Relaxed structures from a DFT study of these cases:
- C on O's site with added F near the interface of amorphous Al2O3 on amorphous InGaZnO4
- C on O's site near the interface of amorphous Al2O3 on amorphous InGaZnO4

They can include metastable forms and reference structures, such as a clean host or a free molecule. Learned potentials proposed many of the starting structures, and made any amorphous part.

A periodic cell (Al52CFGa20In20O157Zn20, charge +3), relaxed in r2SCAN:
271
Lattice="11 0 0 0 11 0 0 0 25.6374" pbc="T T T"
Ga 8.333 3.802 0.318
O 7.607 9.475 0.266
O 0.301 9.929 0.28
In 2.614 3.965 0.491
Zn 6.982 0.267 0.611
Zn 3.562 0.549 0.643
O 5.726 7.203 0.715
Ga 5.73 5.312 1.096
In 3.579 7.497 1.111
In 9.445 9.073 1.1
O 5.884 3.239 1.185
O 8.992 5.361 1.176
In 10.969 6.152 1.167
O 1.399 7.723 1.169
O 3.875 5.378 1.371
O 3.391 9.804 1.538
O 3.132 2.213 1.629
O 9.128 2.682 1.577
Zn 0.032 2.921 1.639
O 0.486 1.004 1.771
Zn 1.519 9.649 1.852
O 0.97 4.505 2.213
O 5.886 0.284 2.313
O 8.893 10.607 2.485
Ga 5.821 2.109 2.562
O 9.722 7.568 2.657
O 6.435 5.542 2.908
Ga 10.456 0.318 3.105
Zn 8.55 5.837 3.057
O 4.267 7.735 3.146
Ga 2.858 2.007 3.409
Zn 8.819 2.899 3.443
In 4.42 9.899 3.365
O 0.504 9.763 3.552
O 7.173 2.064 3.832
O 1.162 6.774 3.828
O 4.612 2.672 3.897
Zn 5.029 4.658 3.961
Ga 1.458 4.926 3.957
O 3.04 0.322 4.071
Ga 10.865 8.043 4.052
In 7.442 10.898 4.068
In 6.085 7.295 4.237
O 9.441 4.475 4.328
O 6.143 9.331 4.345
O 1.707 3.016 4.405
O 10.106 1.522 4.463
Zn 2.961 7.187 4.453
O 3.287 5.199 4.627
O 7.971 6.794 5.045
Zn 1.786 10.25 5.038
Ga 5.677 2.328 5.486
Zn 10.971 3.126 5.503
O 2.975 8.813 5.463
O 8.778 10.049 5.488
O 6.246 4.111 5.572
O 6.476 0.76 5.869
O 0.902 4.919 5.898
O 10.798 8.177 5.932
In 8.348 4.865 6.054
O 5.133 6.818 6.089
In 2.759 3.922 6.316
In 9.715 0.655 6.399
In 8.707 8.19 6.525
O 4.097 2.297 6.635
O 0.684 10.809 6.553
Zn 0.373 6.485 6.811
O 9.522 2.869 6.919
Zn 5.654 5.291 7.111
O 1.357 2.557 7.197
In 3.904 8.039 7.189
O 9.483 6.261 7.387
Zn 2.266 0.87 7.467
Ga 0.739 9.236 7.622
In 6.482 10.784 7.649
O 1.778 7.619 7.841
O 4.577 9.889 7.769
O 7.318 8.859 7.925
O 4.044 4.58 8.045
O 7.295 4.622 7.982
O 8.48 0.537 8.101
Ga 4.441 2.679 8.491
In 8.054 2.653 8.533
O 6.1 1.851 8.587
O 10.197 9.119 8.721
O 2.026 10.195 8.682
In 0.189 3.162 8.786
Zn 8.686 5.558 9.028
O 4.966 7.052 9.132
O 3.438 1.21 9.208
Ga 3.903 10.312 9.433
O 10.865 1.269 9.586
O 9.444 3.879 9.681
In 6.546 8.325 9.749
Zn 1.932 7.748 9.812
Ga 4.336 5.347 9.868
O 1.71 3.894 9.979
In 9.349 10.969 9.962
Zn 1.537 0.527 10.057
O 5.8 10.392 10.08
O 8.195 7.017 10.218
Ga 9.848 7.98 10.172
O 4.553 3.477 10.291
Zn 6.079 1.513 10.538
O 8.032 1.589 10.546
O 0.269 6.923 10.503
O 3.333 8.992 10.706
O 2.945 6.321 10.753
Ga 2.927 2.964 11.129
F 0.776 9.909 11.139
O 9.171 9.357 11.294
Ga 4.285 7.517 11.46
In 1.143 5.239 11.579
O 5.387 5.933 11.632
O 2.166 1.377 11.658
In 9.174 2.832 11.746
Zn 7.437 6.199 11.943
O 5.853 8.492 12.011
O 5.241 1.287 12.241
Zn 5.632 10.425 12.178
O 0.015 3.533 12.314
O 8.159 4.533 12.409
O 2.843 4.167 12.515
O 10.056 1.051 12.74
Ga 1.481 9.568 12.76
Ga 0.837 1.559 12.92
Zn 4.491 4.807 13.091
Ga 9.468 8.938 13.105
O 8.151 7.625 13.263
O 0.254 8.295 13.319
O 3.689 7.756 13.403
O 0.505 5.656 13.563
Ga 5.931 2.073 13.728
C 3.053 8.818 13.661
O 7.78 2.194 13.805
Ga 6.589 8.365 13.841
O 1.361 10.945 13.918
O 5.896 3.902 13.978
Al 0.082 4.048 14.147
Al 7.797 4.067 14.072
O 6.33 10.168 14.079
O 1.027 2.577 14.367
Al 0.557 7.029 14.587
O 9.426 9.91 14.638
In 9.328 1.048 14.798
O 9.445 3.822 14.866
O 3.156 9.202 14.903
O 7.475 5.58 15.037
O 4.152 5.675 15.274
O 5.691 7.59 15.292
O 5.324 1.437 15.376
O 2.054 6.85 15.476
Al 3.797 7.411 15.513
Al 1.873 10.542 15.585
O 10.215 7.238 15.672
Al 6.229 10.931 15.691
O 3.094 3.423 15.849
Al 5.844 5.582 15.804
O 0.701 4.35 16.012
Al 2.462 5.073 16.009
Al 1.433 2.568 16.096
Al 8.642 6.479 16.075
Al 9.808 8.979 16.153
O 7.853 0.315 16.251
O 2.282 1.038 16.288
O 8.156 8.221 16.35
O 0.508 9.646 16.29
Al 4.585 2.734 16.431
O 10.552 1.895 16.456
Al 9.77 3.554 16.696
O 5.762 4.048 16.768
O 5.517 9.725 16.763
Al 6.517 8.189 16.974
O 8.913 5.135 17.211
O 8.075 2.804 17.27
O 3.928 7.685 17.318
O 6.619 6.352 17.375
O 2.752 10.136 17.551
Al 7.269 4.316 17.667
Al 7.904 1.148 17.811
O 2.494 5.285 17.782
O 4.304 1.916 17.941
Al 4.218 9.34 17.895
O 1.555 2.614 18.037
Al 1.011 9.597 18.017
Al 2.643 1.066 18.143
Al 2.72 6.89 18.404
O 10.163 9.118 18.421
O 10.336 3.527 18.491
O 1.368 7.978 18.542
O 6.482 0.51 18.645
Al 1.17 4.337 18.633
Al 10.907 1.805 18.651
O 6.723 8.485 18.727
O 0.922 0.212 18.777
O 9.352 0.819 18.757
O 0.125 5.77 18.87
Al 9.469 5.064 19.221
Al 7.201 6.769 19.176
O 8.946 6.859 19.311
Al 10.695 7.455 19.257
O 7.478 4.756 19.361
Al 5.128 1.508 19.492
Al 9.488 10.291 19.63
O 4.548 9.345 19.651
Al 6.389 9.962 19.825
O 3.337 0.866 19.878
O 3.462 6.743 19.977
O 1.895 4.258 20.329
O 0.483 1.914 20.422
O 5.95 6.387 20.378
O 6.006 2.802 20.459
O 8.014 10.164 20.506
Al 1.009 0.193 20.698
Al 6.158 4.622 20.825
Al 4.857 7.761 20.788
O 2.09 9.749 20.844
O 5.575 0.353 20.887
O 9.786 4.734 20.944
O 0.125 7.497 20.98
O 10.484 10.342 21.038
Al 3.769 10.473 20.972
Al 2.956 5.475 21.093
Al 1.309 3.007 21.471
O 6.215 8.791 21.461
O 4.389 4.579 21.652
Al 6.624 1.664 21.839
Al 0.06 5.81 21.818
Al 1.675 8.183 21.79
O 3.629 8.246 22.039
Al 7.612 9.621 22.148
O 1.824 6.291 22.17
O 8.294 2.355 22.265
O 7.207 4.866 22.321
Al 8.895 4.213 22.401
O 1.011 0.479 22.506
O 2.705 2.469 22.499
O 0.441 3.979 22.633
O 3.876 10.94 22.768
Al 4.159 3.373 22.93
Al 10.627 10.252 22.856
O 6.992 0.102 23.006
O 9.086 9.095 22.992
O 5.634 2.416 23.133
O 9.8 5.966 23.098
Al 2.472 0.864 23.3
O 0.78 8.871 23.288
O 5.045 6.442 23.639
Al 6.606 5.777 23.728
Al 4.157 7.909 23.672
Al 5.359 10.826 23.748
Al 9.295 7.486 23.783
Al 8.75 1.753 23.889
O 10.034 0.546 24.191
O 9.341 3.572 24.227
O 7.598 7.187 24.217
Al 0.135 3.943 24.335
O 5.376 9.127 24.279
O 4.093 3.494 24.696
O 2.834 8.033 24.795
O 2.153 0.537 24.957
Al 5.744 2.654 25.024
Al 1.062 8.414 25.032
O 6.739 4.637 25.126
O 5.219 0.825 25.226
O 7.528 1.964 25.179
O 1.023 5.157 25.23
Al 6.575 8.231 25.239
O 10.283 7.676 25.258
O 0.614 2.589 25.357
Al 0.462 0.754 25.517

A periodic cell (Al52CFGa20In20O157Zn20, charge +1), relaxed in r2SCAN:
271
Lattice="11 0 0 0 11 0 0 0 25.6374" pbc="T T T"
O 7.591 9.494 0.238
Ga 8.304 3.78 0.318
O 0.294 9.939 0.261
In 2.584 3.975 0.488
Zn 6.968 0.272 0.676
Zn 3.564 0.56 0.684
O 5.711 7.2 0.666
Ga 5.707 5.318 1.087
O 8.967 5.362 1.099
In 3.579 7.519 1.099
In 9.428 9.104 1.074
O 5.883 3.253 1.184
In 10.951 6.164 1.168
O 1.395 7.737 1.152
O 3.852 5.394 1.336
O 3.105 2.235 1.623
O 9.1 2.692 1.607
Zn 0.006 2.923 1.641
O 3.38 9.815 1.574
O 0.435 1.004 1.749
Zn 1.502 9.668 1.848
O 0.937 4.509 2.193
O 5.866 0.317 2.352
O 8.829 10.629 2.465
Ga 5.842 2.143 2.584
O 9.676 7.563 2.571
O 6.404 5.574 2.884
Zn 8.46 5.844 2.96
Ga 10.403 0.324 3.092
O 4.288 7.707 3.114
Ga 2.867 2.047 3.415
Zn 8.878 2.896 3.505
O 0.443 9.759 3.509
In 4.322 9.892 3.464
O 1.104 6.754 3.766
O 7.184 2.123 3.859
O 4.616 2.706 3.885
Zn 4.99 4.706 3.965
Ga 1.376 4.902 3.973
Ga 10.788 8.02 3.992
O 2.946 0.367 4.08
In 7.406 10.935 4.123
O 9.366 4.575 4.254
In 6.029 7.332 4.308
O 1.673 3.026 4.361
Zn 2.911 7.162 4.367
O 6.08 9.382 4.402
O 10.131 1.492 4.487
O 3.231 5.21 4.605
O 7.924 6.905 5.026
Zn 1.672 10.254 5.024
O 3.017 8.895 5.196
Ga 5.71 2.417 5.499
O 8.812 10.072 5.454
Zn 0.136 2.958 5.643
O 6.155 4.243 5.566
O 10.718 8.162 5.81
O 6.501 0.837 5.902
O 0.859 4.891 5.891
In 8.306 5.006 5.957
O 5.021 6.889 6.157
In 2.782 4.009 6.37
In 9.807 0.542 6.478
O 4.125 2.315 6.587
In 8.701 8.255 6.571
Zn 0.324 6.52 6.712
O 0.861 10.758 6.718
O 9.758 2.612 7.03
In 3.854 8.316 7.035
O 1.498 2.485 7.16
Zn 2.663 0.878 7.316
Zn 5.68 5.393 7.283
O 9.454 6.318 7.363
O 1.801 7.643 7.622
O 4.195 10.303 7.552
O 7.045 8.836 7.73
In 6.355 10.859 7.696
O 7.478 4.479 7.802
Ga 0.801 9.271 7.833
O 8.429 0.435 8.101
O 3.996 4.528 8.057
In 8.127 2.589 8.468
Ga 4.431 2.687 8.487
O 6.122 1.947 8.559
O 10.113 9.019 8.601
In 0.294 2.862 8.829
Zn 8.691 5.489 8.989
O 5.797 6.211 9.112
O 3.387 1.243 9.195
O 1.998 9.718 9.235
Ga 3.922 10.338 9.487
O 10.946 0.94 9.55
O 9.525 3.794 9.631
Zn 2.062 7.662 9.626
In 6.439 8.174 9.583
O 4.261 8.382 9.654
O 1.699 3.886 9.918
O 5.896 10.505 9.865
Ga 4.494 5.25 9.965
In 9.216 10.951 9.984
Ga 9.9 7.926 10.124
O 8.262 7.004 10.178
O 4.578 3.41 10.327
O 0.374 6.926 10.42
Zn 6.081 1.545 10.517
O 8.042 1.619 10.55
Zn 1.213 10.903 10.617
O 3.045 6.34 10.695
Ga 2.874 2.868 11.011
O 9.311 9.325 11.263
F 3.663 10.242 11.412
In 1.196 5.258 11.532
Ga 4.338 7.534 11.47
O 1.999 1.415 11.622
In 9.2 2.918 11.675
O 5.375 5.969 11.801
Zn 7.417 6.237 11.891
O 5.826 8.574 11.995
Zn 5.483 10.506 12.21
O 5.318 1.411 12.27
O 10.934 3.748 12.297
O 2.821 4.103 12.402
O 8.071 4.534 12.38
Ga 1.3 9.616 12.604
O 10.02 1.208 12.79
Ga 0.854 1.464 13.023
Zn 4.365 4.816 13.078
Ga 9.443 8.883 13.067
O 8.078 7.638 13.237
O 3.584 7.811 13.329
O 0.176 8.257 13.393
O 0.767 5.662 13.65
C 2.887 8.839 13.63
Ga 5.913 2.161 13.79
Ga 6.517 8.406 13.804
O 7.735 2.289 13.927
O 1.229 10.9 14.01
O 5.829 4.027 14.082
Al 0.11 4.093 14.085
Al 7.876 4.114 14.07
O 6.255 10.201 14.097
O 1.057 2.642 14.347
O 9.335 9.948 14.543
Al 0.545 7.036 14.651
In 9.287 1.083 14.8
O 9.499 3.904 14.845
O 3.055 9.178 14.892
O 7.486 5.566 15.072
O 4.04 5.684 15.178
O 5.648 7.569 15.257
O 5.296 1.478 15.416
Al 5.756 5.34 15.487
Al 3.764 7.429 15.5
O 2.005 6.903 15.633
Al 1.801 10.5 15.625
O 10.129 7.225 15.667
Al 6.195 10.949 15.704
O 3.062 3.432 15.883
Al 2.405 5.089 16.027
Al 9.733 8.988 15.989
Al 1.402 2.562 16.097
O 0.673 4.338 16.108
Al 8.537 6.519 16.189
O 7.824 0.342 16.258
O 2.234 1.02 16.304
O 8.103 8.302 16.343
O 0.382 9.654 16.349
O 10.526 1.918 16.434
Al 4.537 2.74 16.484
Al 9.807 3.609 16.681
O 5.691 4.093 16.788
O 5.472 9.736 16.764
Al 6.45 8.162 16.954
O 8.042 2.861 17.243
O 8.957 5.152 17.247
O 3.963 7.672 17.326
O 6.775 6.37 17.392
O 2.682 10.1 17.549
Al 7.246 4.408 17.63
Al 7.884 1.204 17.803
O 2.502 5.272 17.808
Al 4.175 9.344 17.889
O 4.256 1.904 17.974
O 1.532 2.6 18.06
Al 0.928 9.576 18.067
Al 2.591 1.049 18.158
Al 2.719 6.89 18.391
O 10.325 3.525 18.509
O 6.466 0.54 18.649
Al 1.156 4.337 18.629
O 1.363 7.962 18.566
O 10.184 9.116 18.615
Al 10.888 1.816 18.677
O 6.693 8.503 18.721
O 0.894 0.217 18.805
O 9.325 0.846 18.766
O 0.121 5.766 18.926
Al 9.454 5.052 19.231
Al 7.21 6.803 19.179
Al 10.683 7.455 19.313
O 7.465 4.735 19.363
O 8.942 6.851 19.366
Al 5.096 1.5 19.509
O 4.521 9.353 19.647
Al 9.467 10.335 19.681
Al 6.37 9.975 19.81
O 3.3 0.844 19.902
O 3.462 6.749 19.974
O 1.9 4.254 20.331
O 5.946 6.392 20.364
O 0.468 1.926 20.45
O 5.976 2.795 20.47
O 7.98 10.196 20.521
Al 0.992 0.209 20.728
Al 6.16 4.623 20.797
Al 4.852 7.763 20.772
O 5.55 0.346 20.894
O 2.043 9.744 20.857
O 9.775 4.714 20.962
O 0.102 7.49 21.035
Al 3.737 10.442 20.994
Al 2.956 5.477 21.083
O 10.44 10.417 21.1
Al 1.318 3.017 21.477
O 6.206 8.786 21.457
O 4.388 4.581 21.645
Al 6.602 1.658 21.836
Al 0.06 5.792 21.833
Al 1.654 8.182 21.801
O 3.624 8.29 22.022
O 1.837 6.298 22.17
Al 7.592 9.625 22.152
O 8.269 2.348 22.26
O 7.189 4.866 22.312
Al 8.865 4.203 22.401
O 1.018 0.487 22.54
O 2.71 2.472 22.5
O 0.47 4.001 22.642
O 3.867 10.943 22.786
Al 4.159 3.382 22.928
Al 10.615 10.268 22.887
O 6.982 0.109 23.015
O 9.067 9.095 22.999
O 5.62 2.405 23.141
O 9.796 5.953 23.114
Al 2.478 0.881 23.324
O 0.769 8.881 23.296
O 5.03 6.461 23.589
Al 6.583 5.781 23.714
Al 4.151 7.931 23.653
Al 9.287 7.481 23.778
Al 5.353 10.846 23.765
Al 8.725 1.748 23.884
O 10.014 0.553 24.199
O 9.325 3.561 24.206
O 7.585 7.186 24.199
Al 0.11 3.965 24.333
O 5.371 9.139 24.267
O 4.077 3.502 24.692
O 2.833 8.055 24.781
O 2.157 0.56 24.982
Al 5.729 2.666 25.031
Al 1.054 8.418 25.033
O 6.703 4.628 25.098
O 5.212 0.834 25.246
O 7.518 1.972 25.187
O 1.004 5.178 25.221
O 10.273 7.689 25.247
Al 6.571 8.24 25.22
O 0.596 2.606 25.347
Al 0.455 0.771 25.519

A periodic cell (Al52CFGa20In20O157Zn20, net moment 1 μB), relaxed in r2SCAN:
271
Lattice="11 0 0 0 11 0 0 0 25.6374" pbc="T T T"
O 7.582 9.478 0.212
O 0.288 9.92 0.227
Ga 8.287 3.757 0.308
In 2.565 3.941 0.488
O 5.693 7.178 0.633
Zn 6.971 0.259 0.656
Zn 3.567 0.532 0.677
In 9.424 9.085 1.041
Ga 5.69 5.295 1.06
O 8.963 5.331 1.08
In 3.563 7.496 1.078
O 1.383 7.72 1.125
O 5.865 3.226 1.159
In 10.949 6.136 1.157
O 3.837 5.373 1.303
O 3.102 2.197 1.62
O 9.088 2.654 1.576
Zn 10.988 2.889 1.635
O 3.376 9.795 1.566
O 0.432 0.972 1.733
Zn 1.499 9.654 1.815
O 0.945 4.462 2.159
O 5.856 0.282 2.319
O 8.833 10.609 2.422
O 9.681 7.534 2.515
Ga 5.83 2.108 2.553
O 6.403 5.529 2.837
Zn 8.466 5.811 2.95
Ga 10.405 0.285 3.082
O 4.295 7.674 3.071
Ga 2.864 1.992 3.411
Zn 8.884 2.852 3.484
O 0.448 9.721 3.474
In 4.31 9.85 3.465
O 1.119 6.702 3.696
O 7.186 2.087 3.811
O 4.614 2.657 3.866
Zn 5.003 4.661 3.935
Ga 1.37 4.855 3.949
Ga 10.803 7.967 3.925
O 2.936 0.326 4.118
In 7.414 10.9 4.079
O 9.43 4.526 4.205
In 6.049 7.289 4.246
O 1.667 2.985 4.338
Zn 2.929 7.097 4.325
O 6.094 9.341 4.366
O 10.141 1.463 4.465
O 3.236 5.152 4.559
O 7.96 6.828 4.924
Zn 1.651 10.146 5.02
O 3.031 8.827 5.152
O 8.844 10.053 5.391
Ga 5.732 2.377 5.465
O 6.188 4.191 5.505
Zn 0.156 2.926 5.628
O 10.724 8.114 5.73
O 6.542 0.808 5.863
O 0.884 4.875 5.876
In 8.373 4.943 5.919
O 5.035 6.804 6.071
In 2.816 3.983 6.346
In 9.83 0.509 6.459
In 8.717 8.209 6.459
O 4.143 2.248 6.555
Zn 0.333 6.514 6.677
O 0.9 10.719 6.728
O 9.776 2.597 7.009
In 3.912 8.245 6.984
Zn 2.723 0.836 7.124
O 1.532 2.48 7.151
Zn 5.734 5.324 7.193
O 9.455 6.296 7.329
O 4.188 10.259 7.452
O 1.803 7.656 7.573
O 7.05 8.782 7.582
In 6.393 10.808 7.633
O 7.519 4.39 7.735
Ga 0.85 9.283 7.913
O 4.084 4.433 8.011
O 8.469 0.389 8.092
In 8.138 2.532 8.472
Ga 4.416 2.588 8.486
O 6.118 1.868 8.556
O 10.146 9.008 8.618
In 0.27 2.949 8.769
Zn 8.64 5.476 8.954
O 5.955 6.132 9.008
O 3.336 1.1 9.105
O 4.35 8.296 9.404
O 1.979 9.636 9.381
Ga 3.991 10.213 9.387
O 10.98 1.013 9.51
Zn 2.08 7.454 9.512
In 6.556 8.125 9.466
O 9.497 3.794 9.638
O 5.922 10.414 9.76
Ga 4.646 5.144 9.871
O 1.698 3.784 9.989
In 9.328 10.907 9.97
Zn 1.67 0.418 10.144
Ga 9.997 7.904 10.14
O 8.342 7.031 10.169
O 4.58 3.307 10.311
O 3.131 6.128 10.399
O 0.438 6.858 10.439
Zn 6.135 1.373 10.499
O 8.09 1.546 10.542
Ga 2.934 2.956 11.165
Ga 4.378 7.475 11.168
O 9.72 9.352 11.311
F 3.634 10.234 11.305
In 1.193 5.203 11.546
O 5.462 5.945 11.625
O 2.115 1.413 11.702
In 9.179 2.879 11.706
Zn 7.486 6.267 11.878
O 5.851 8.553 11.972
O 5.306 1.329 12.227
O 10.972 3.619 12.3
Zn 5.394 10.429 12.281
O 8.143 4.57 12.397
O 2.879 4.22 12.496
C 3.225 7.937 12.639
O 10.049 1.101 12.787
Ga 0.863 1.39 13.018
Zn 4.47 5.007 13.113
Ga 9.637 8.926 13.11
O 8.193 7.718 13.195
Ga 1.999 9.267 13.379
O 0.378 8.287 13.514
O 0.603 5.629 13.614
O 3.588 7.166 13.56
Ga 5.896 2.163 13.714
O 7.742 2.265 13.837
Ga 6.574 8.394 13.767
O 5.848 3.994 13.996
O 1.44 10.867 13.978
Al 0.066 4.028 14.089
Al 7.783 4.128 14.065
O 6.28 10.187 14.092
O 1.004 2.562 14.37
O 9.412 9.95 14.596
Al 0.534 6.953 14.694
In 9.266 1.087 14.802
O 9.444 3.86 14.858
O 7.456 5.615 15.059
O 2.967 9.165 15.09
O 5.668 7.621 15.256
O 5.295 1.492 15.369
O 4.082 5.727 15.488
Al 3.611 7.512 15.494
O 1.927 6.781 15.706
O 10.132 7.23 15.69
Al 1.915 10.453 15.73
Al 6.163 10.96 15.67
Al 5.795 5.636 15.805
O 3.048 3.411 15.887
Al 1.393 2.543 16.113
O 0.649 4.299 16.118
Al 2.451 5.065 16.11
Al 9.772 8.998 16.056
O 7.797 0.325 16.243
Al 8.554 6.521 16.151
O 2.238 1.022 16.344
Al 4.561 2.76 16.449
O 8.13 8.297 16.386
O 0.4 9.698 16.404
O 10.518 1.893 16.477
Al 9.811 3.596 16.679
O 5.743 4.074 16.786
O 5.465 9.783 16.787
Al 6.454 8.242 16.933
O 8.896 5.139 17.233
O 8.068 2.801 17.256
O 6.651 6.402 17.353
O 3.911 7.707 17.356
Al 7.264 4.299 17.647
O 2.679 10.162 17.685
Al 7.875 1.152 17.799
O 2.484 5.248 17.885
Al 4.162 9.356 17.896
O 4.272 1.926 17.959
O 1.515 2.601 18.091
Al 0.926 9.595 18.116
Al 2.599 1.073 18.18
Al 2.695 6.896 18.397
O 10.296 3.527 18.517
O 1.334 7.963 18.586
O 10.156 9.111 18.614
O 6.459 0.529 18.664
Al 10.859 1.81 18.667
Al 1.119 4.33 18.653
O 6.678 8.51 18.717
O 0.849 0.227 18.849
O 9.3 0.829 18.781
O 0.079 5.768 18.907
Al 7.163 6.798 19.147
Al 9.424 5.058 19.227
O 7.435 4.742 19.348
O 8.899 6.849 19.339
Al 10.653 7.452 19.303
Al 5.095 1.509 19.5
O 4.517 9.363 19.663
Al 9.452 10.325 19.691
Al 6.354 9.974 19.817
O 3.306 0.884 19.915
O 3.432 6.76 19.99
O 5.917 6.392 20.349
O 1.85 4.267 20.358
O 0.421 1.934 20.468
O 5.974 2.801 20.46
O 7.965 10.178 20.529
Al 0.951 0.22 20.741
Al 6.133 4.625 20.791
Al 4.827 7.769 20.771
O 5.547 0.355 20.899
O 2.024 9.762 20.853
O 9.75 4.717 20.952
O 0.077 7.482 21.027
Al 3.719 10.461 20.983
Al 2.93 5.48 21.087
O 10.415 10.405 21.116
Al 1.286 3.014 21.487
O 6.189 8.776 21.469
O 4.361 4.57 21.631
Al 6.591 1.657 21.826
Al 0.042 5.785 21.828
Al 1.638 8.184 21.788
O 3.598 8.295 22.019
O 8.256 2.343 22.249
O 1.812 6.301 22.178
Al 7.577 9.613 22.157
O 7.17 4.86 22.297
Al 8.852 4.201 22.396
O 2.682 2.47 22.502
O 0.994 0.486 22.551
O 0.433 3.998 22.642
O 3.851 10.944 22.776
Al 4.138 3.373 22.918
Al 10.596 10.255 22.896
O 6.975 0.103 23.014
O 9.05 9.082 23.002
O 5.604 2.403 23.124
O 9.765 5.939 23.1
Al 2.462 0.875 23.323
O 0.757 8.873 23.282
O 5.01 6.45 23.555
Al 4.136 7.922 23.639
Al 6.562 5.77 23.7
Al 5.339 10.835 23.749
Al 9.266 7.464 23.768
Al 8.708 1.734 23.871
O 9.992 0.538 24.197
O 9.307 3.546 24.198
O 7.564 7.173 24.184
Al 0.09 3.948 24.334
O 5.355 9.129 24.253
O 4.057 3.484 24.681
O 2.82 8.042 24.763
O 2.153 0.546 24.979
Al 5.711 2.649 25.014
Al 1.041 8.395 25.012
O 6.684 4.611 25.076
O 5.199 0.82 25.225
O 7.5 1.957 25.167
O 0.994 5.162 25.204
O 10.265 7.665 25.222
Al 6.555 8.229 25.206
O 0.586 2.585 25.333
Al 0.448 0.752 25.508
